Relaxed point defects in Ba3Sc4O9 (R-3m)

Each is one defect in a periodic cell, named by the atoms that it adds and removes. Nearby atoms may have rearranged, and its site needn't be the most stable one. Unless it was free, the lattice is the bulk crystal's, which may come from another functional.

One interstitial K atom (Ba12KO36Sc16, charge +1), loosely relaxed in r2SCAN:
65
Lattice="-5.789 -3.3423 7.9385 0 6.6846 7.9385 -5.789 3.3423 -7.9385" pbc="T T T"
Sc -5.93 3.41 -3.895
O -5.902 1.729 -2.468
O -7.177 4.254 -2.485
O -4.218 3.998 -2.353
Ba -2.984 1.73 -2.171
Ba -5.716 6.599 -2.192
Ba -8.61 1.676 -2.104
Sc -5.7 3.37 -1.078
O -8.474 0.077 -0.018
Ba -8.62 5.044 -0.043
O -5.691 5.095 0.038
O -10.066 2.456 0.06
O -4.297 2.485 0.076
O -7.129 2.587 0.124
Sc -2.858 1.608 1.195
Sc -8.478 1.815 1.227
Sc -5.757 6.786 1.199
K -10.522 0.122 1.534
Ba -5.632 3.478 2.17
O -4.479 0.996 2.604
O -2.763 3.235 2.592
O -4.347 5.853 2.56
O -7.188 6.038 2.618
O -8.31 3.28 2.719
O -7.71 0.543 2.759
O -1.674 0.628 2.752
O -5.63 8.328 2.832
O -10.554 1.629 3.366
Sc -5.872 -0.024 3.73
Sc -8.607 5.042 3.749
Sc -2.872 4.962 3.696
Sc -2.96 1.614 4.156
Sc -5.763 6.728 4.183
Sc -8.717 1.73 4.288
O -1.413 5.603 5.1
O -6.002 -1.659 5.155
O -4.317 0.549 5.247
O -3.108 3.354 5.248
O -4.202 5.923 5.245
O -10.006 5.977 5.208
O -7.064 0.936 5.337
O -7.214 5.744 5.281
O -8.797 3.448 5.391
Ba -5.851 3.334 5.737
Sc -2.956 4.941 6.633
Sc -5.738 -0.027 6.693
Sc -8.666 5.088 6.735
O -5.693 1.657 7.818
O -4.344 4.179 7.845
O -7.19 -0.918 7.896
Ba -8.637 1.643 7.878
O -7.231 4.123 7.874
O -1.454 4.181 7.862
Ba -5.736 6.681 7.891
O -2.895 6.656 7.851
O -10.181 4.431 7.967
Sc -5.719 3.306 9.006
Ba -5.864 0.106 10.004
Ba -2.882 4.994 10.003
Ba -8.469 4.745 10.054
O -7.161 2.529 10.432
O -5.686 4.939 10.446
O -4.354 2.449 10.456
Sc -5.731 3.314 11.879
Ba -6.096 3.287 15.024

One interstitial K atom (Ba12KO36Sc16, charge -1), loosely relaxed in r2SCAN:
65
Lattice="-5.789 -3.3423 7.9385 0 6.6846 7.9385 -5.789 3.3423 -7.9385" pbc="T T T"
Sc -5.801 3.366 -4.21
O -5.79 1.757 -2.721
O -7.213 4.132 -2.657
O -4.401 4.156 -2.652
Ba -5.793 6.728 -2.191
Ba -8.674 1.641 -2.106
Ba -2.923 1.63 -2.116
Sc -5.8 3.342 -1.286
O -5.826 5.175 -0.247
O -7.244 2.497 -0.063
O -4.334 2.517 -0.07
O -8.739 0.026 0.016
O -2.867 0.031 0.011
O -10.118 2.548 0.046
O -1.463 2.537 0.045
Ba -5.793 0.087 0.205
Sc -5.791 6.82 1.142
Sc -8.633 1.686 1.233
Sc -2.948 1.692 1.223
Ba -5.777 3.841 1.78
O -5.784 8.412 2.512
O -7.325 0.582 2.61
O -4.272 0.606 2.62
O -1.489 0.949 2.622
O -10.105 0.963 2.639
O -7.23 6.019 2.563
O -4.36 6.022 2.564
O -8.449 3.213 2.671
O -3.106 3.22 2.666
Sc -5.792 -0.339 3.808
Sc -8.573 4.964 3.77
Sc -3.013 4.969 3.77
K -5.832 2.178 3.899
Sc -5.795 6.648 4.14
Sc -8.701 1.611 4.184
Sc -2.905 1.61 4.175
O -7.26 0.616 5.321
O -4.356 0.627 5.309
O -10.072 5.75 5.315
O -1.522 5.749 5.295
O -5.8 -1.762 5.384
O -8.606 3.341 5.373
O -2.983 3.338 5.376
O -7.332 5.927 5.356
O -4.26 5.928 5.367
Ba -5.78 3.805 6.108
Sc -5.799 -0.006 6.737
Sc -8.703 5.063 6.755
Sc -2.88 5.061 6.75
Ba -8.642 1.713 7.79
Ba -2.943 1.709 7.8
O -5.804 1.675 7.886
O -10.134 4.22 7.888
O -1.421 4.271 7.887
Ba -5.793 -3.285 7.961
O -7.28 4.241 8.094
O -4.281 4.215 8.095
Sc -5.79 3.247 9.196
Ba -5.802 -0.029 10.04
Ba -8.724 4.982 10.083
Ba -2.853 5.001 10.073
O -4.398 2.336 10.569
O -7.2 2.37 10.564
O -5.767 4.741 10.637
Sc -5.788 3.191 12.132

One interstitial K atom (Ba12KO36Sc16, atomic moments summing to 0.6 μB), loosely relaxed in r2SCAN:
65
Lattice="-5.789 -3.3423 7.9385 0 6.6846 7.9385 -5.789 3.3423 -7.9385" pbc="T T T"
Sc -5.799 3.378 -4.216
O -5.794 1.762 -2.725
O -7.21 4.138 -2.652
O -4.403 4.155 -2.65
Ba -5.792 6.721 -2.189
Ba -8.673 1.643 -2.107
Ba -2.92 1.638 -2.112
Sc -5.799 3.336 -1.296
O -5.814 5.16 -0.219
O -7.236 2.505 -0.053
O -4.343 2.522 -0.059
O -8.728 0.029 0.01
O -2.876 0.031 0.008
O -10.117 2.548 0.046
O -1.465 2.536 0.046
Ba -5.793 0.089 0.236
Sc -5.793 6.829 1.144
Sc -8.64 1.69 1.228
Sc -2.944 1.693 1.223
Ba -5.778 3.813 1.795
O -5.788 8.405 2.522
O -7.315 0.581 2.606
O -4.286 0.61 2.613
O -10.105 0.972 2.636
O -1.494 0.956 2.629
O -7.22 6.003 2.576
O -4.37 6.004 2.579
O -8.417 3.213 2.685
O -3.135 3.223 2.679
Sc -5.792 -0.346 3.805
Sc -8.593 4.969 3.763
Sc -2.989 4.977 3.765
K -5.835 2.166 3.934
Sc -5.794 6.687 4.136
Sc -8.705 1.611 4.186
Sc -2.902 1.616 4.181
O -7.264 0.607 5.317
O -4.352 0.618 5.306
O -1.521 5.747 5.296
O -10.065 5.752 5.308
O -7.315 5.91 5.333
O -4.271 5.913 5.337
O -5.799 -1.763 5.379
O -8.613 3.34 5.373
O -2.981 3.342 5.376
Ba -5.783 3.818 6.089
Sc -5.797 -0.008 6.737
Sc -8.707 5.062 6.749
Sc -2.875 5.06 6.748
Ba -8.642 1.714 7.774
Ba -2.941 1.709 7.786
O -5.803 1.689 7.867
O -10.137 4.227 7.896
O -1.427 4.262 7.894
Ba -5.792 -3.281 7.952
O -7.271 4.238 8.083
O -4.293 4.218 8.083
Sc -5.789 3.239 9.203
Ba -5.803 -0.029 10.04
Ba -8.721 4.987 10.079
Ba -2.863 5.002 10.075
O -4.395 2.335 10.565
O -7.2 2.37 10.563
O -5.762 4.737 10.639
Sc -5.79 3.19 12.138
